Relaxed surfaces of Ti5TaC3 (C2/m)

Miller indices refer to the conventional cell with roughly a = 9.5 Å, b = 7.1 Å, c = 7.8 Å, beta = 115.1°. A slab's termination, or an adsorbate's site, needn't be the most stable one. Unless it was free, the lattice is the bulk crystal's, which may come from another functional.

A (010) slab (18 C, 6 Ta and 30 Ti atoms), relaxed in RPBE:
54
Lattice="7.8743 0 0 -3.8065 8.6844 0 0 0 24.9634" pbc="T T F"
Ti 3.335 1.417 7.589
Ti 2.034 4.342 7.563
Ti 0.732 7.267 7.589
C 0 0 8.777
C -1.242 2.903 8.832
C 5.31 5.781 8.832
Ta 5.932 0.875 8.942
Ti 0.704 2.018 8.888
C 2.677 2.905 8.859
C 1.391 5.779 8.859
Ti 3.363 6.666 8.888
Ta -1.865 7.809 8.942
C 3.937 0 8.964
Ti 4.678 3.76 8.952
Ti -0.61 4.925 8.952
Ti 2.034 4.342 10.348
Ti 3.285 1.473 10.366
Ti 0.783 7.211 10.366
Ti 0 0 11.03
Ti -1.253 2.874 11.035
Ti 5.32 5.81 11.035
Ti 5.276 0.59 12.482
C -0.622 1.435 12.482
C 3.284 1.424 12.482
Ti 1.309 2.313 12.482
Ta 4 3.487 12.482
C -1.903 4.342 12.482
C 2.034 4.342 12.482
Ta 0.068 5.197 12.482
Ti 2.759 6.371 12.482
C 4.69 7.25 12.482
C 0.783 7.26 12.482
Ti -1.209 8.094 12.482
Ti 0 0 13.933
Ti -1.253 2.874 13.928
Ti 5.32 5.81 13.928
Ti 3.285 1.473 14.597
Ti 2.034 4.342 14.616
Ti 0.783 7.211 14.597
C 3.937 0 16
Ta 5.932 0.875 16.022
Ti 4.678 3.76 16.012
Ti -0.61 4.925 16.012
Ta -1.865 7.809 16.022
Ti 0.704 2.018 16.076
C -1.242 2.903 16.131
C 2.677 2.905 16.105
C 1.391 5.779 16.105
C 5.31 5.781 16.131
Ti 3.363 6.666 16.076
C 0 0 16.187
Ti 3.335 1.417 17.374
Ti 2.034 4.342 17.4
Ti 0.732 7.267 17.374

A (010) slab with H added as an adsorbate (18 C, 1 H, 6 Ta and 30 Ti atoms), relaxed in RPBE with the first 33 atoms held:
55
Lattice="7.8743 0 0 -3.8065 8.6844 0 0 0 24.9634" pbc="T T F"
Ti 3.335 1.417 6.339
Ti 2.034 4.342 6.313
Ti 0.732 7.267 6.339
C 0 0 7.527
Ti 0.704 2.018 7.638
C -1.242 2.903 7.582
C 2.677 2.905 7.609
C 1.391 5.779 7.609
C 5.31 5.781 7.582
Ti 3.363 6.666 7.638
C 3.937 0 7.714
Ta 5.932 0.875 7.692
Ti 4.678 3.76 7.702
Ti -0.61 4.925 7.702
Ta -1.865 7.809 7.692
Ti 3.285 1.473 9.116
Ti 2.034 4.342 9.098
Ti 0.783 7.211 9.116
Ti 0 0 9.78
Ti -1.253 2.874 9.785
Ti 5.32 5.81 9.785
Ti 5.276 0.59 11.232
C -0.622 1.435 11.232
C 3.284 1.424 11.232
Ti 1.309 2.313 11.232
Ta 4 3.487 11.232
C -1.903 4.342 11.232
C 2.034 4.342 11.232
Ta 0.068 5.197 11.232
Ti 2.759 6.371 11.232
C 4.69 7.25 11.232
C 0.783 7.26 11.232
Ti -1.209 8.094 11.232
Ti 7.872 0 12.685
Ti -1.256 2.87 12.679
Ti 5.322 5.813 12.677
Ti 3.299 1.45 13.349
Ti 2.026 4.362 13.371
Ti 0.783 7.213 13.353
Ti 4.683 3.764 14.714
C 3.931 0.013 14.791
Ta 5.932 0.876 14.775
Ti 0.699 2.014 14.763
C 2.677 2.899 14.778
Ti -0.606 4.927 14.751
Ti 3.361 6.664 14.813
Ta -1.866 7.809 14.768
C -1.24 2.905 14.888
C 1.396 5.771 14.91
C 5.311 5.782 14.878
C 4.066 8.681 14.939
Ti 0.724 7.275 16.13
Ti 3.292 1.525 16.173
Ti 2.094 4.222 16.191
H 2.71 2.876 17.454

A (010) slab with H added as an adsorbate (18 C, 1 H, 6 Ta and 30 Ti atoms), relaxed in RPBE with the first 33 atoms held:
55
Lattice="7.8743 0 0 -3.8065 8.6844 0 0 0 24.9634" pbc="T T F"
Ti 3.335 1.417 6.339
Ti 2.034 4.342 6.313
Ti 0.732 7.267 6.339
C 0 0 7.527
Ti 0.704 2.018 7.638
C -1.242 2.903 7.582
C 2.677 2.905 7.609
C 1.391 5.779 7.609
C 5.31 5.781 7.582
Ti 3.363 6.666 7.638
C 3.937 0 7.714
Ta 5.932 0.875 7.692
Ti 4.678 3.76 7.702
Ti -0.61 4.925 7.702
Ta -1.865 7.809 7.692
Ti 3.285 1.473 9.116
Ti 2.034 4.342 9.098
Ti 0.783 7.211 9.116
Ti 0 0 9.78
Ti -1.253 2.874 9.785
Ti 5.32 5.81 9.785
Ti 5.276 0.59 11.232
C -0.622 1.435 11.232
C 3.284 1.424 11.232
Ti 1.309 2.313 11.232
Ta 4 3.487 11.232
C -1.903 4.342 11.232
C 2.034 4.342 11.232
Ta 0.068 5.197 11.232
Ti 2.759 6.371 11.232
C 4.69 7.25 11.232
C 0.783 7.26 11.232
Ti -1.209 8.094 11.232
Ti 7.87 -0.001 12.683
Ti 6.613 2.868 12.683
Ti 5.312 5.807 12.676
Ti 3.293 1.449 13.341
Ti 2.022 4.363 13.36
Ti 0.788 7.215 13.357
C 2.702 2.914 14.743
Ti -0.61 4.928 14.737
Ta -1.86 7.805 14.75
C 3.94 0.019 14.79
Ta 5.949 0.877 14.782
Ti 4.681 3.763 14.769
Ti 3.368 6.676 14.82
Ti 0.726 2.025 14.922
C -1.247 2.903 14.899
C 1.402 5.771 14.91
C 5.304 5.779 14.879
C -3.803 8.682 14.941
Ti 3.223 1.465 16.123
Ti 1.998 4.219 16.143
Ti 0.736 7.285 16.131
H 1.523 2.371 16.846

A (010) slab with H added as an adsorbate (18 C, 1 H, 6 Ta and 30 Ti atoms), relaxed in RPBE with the first 33 atoms held:
55
Lattice="7.8743 0 0 -3.8065 8.6844 0 0 0 24.9634" pbc="T T F"
Ti 3.335 1.417 6.339
Ti 2.034 4.342 6.313
Ti 0.732 7.267 6.339
C 0 0 7.527
Ti 0.704 2.018 7.638
C -1.242 2.903 7.582
C 2.677 2.905 7.609
C 1.391 5.779 7.609
C 5.31 5.781 7.582
Ti 3.363 6.666 7.638
C 3.937 0 7.714
Ta 5.932 0.875 7.692
Ti 4.678 3.76 7.702
Ti -0.61 4.925 7.702
Ta -1.865 7.809 7.692
Ti 3.285 1.473 9.116
Ti 2.034 4.342 9.098
Ti 0.783 7.211 9.116
Ti 0 0 9.78
Ti -1.253 2.874 9.785
Ti 5.32 5.81 9.785
Ti 5.276 0.59 11.232
C -0.622 1.435 11.232
C 3.284 1.424 11.232
Ti 1.309 2.313 11.232
Ta 4 3.487 11.232
C -1.903 4.342 11.232
C 2.034 4.342 11.232
Ta 0.068 5.197 11.232
Ti 2.759 6.371 11.232
C 4.69 7.25 11.232
C 0.783 7.26 11.232
Ti -1.209 8.094 11.232
Ti -1.259 2.872 12.673
Ti 5.317 5.812 12.678
Ti 4.066 8.679 12.684
Ti 3.275 1.493 13.342
Ti 0.797 7.193 13.343
Ti 2.041 4.345 13.373
C 3.959 0.007 14.675
Ti -0.601 4.922 14.727
Ta 5.94 0.879 14.782
Ti 0.703 2.026 14.783
Ti 4.685 3.769 14.765
Ti 3.389 6.669 14.833
Ta -1.844 7.821 14.8
C -1.249 2.904 14.877
C 2.684 2.898 14.896
C 1.399 5.792 14.893
C 5.319 5.777 14.885
C 7.87 0.004 14.951
Ti 3.313 1.338 16.121
Ti 0.665 7.3 16.122
Ti 2.05 4.351 16.156
H -1.104 8.148 16.738
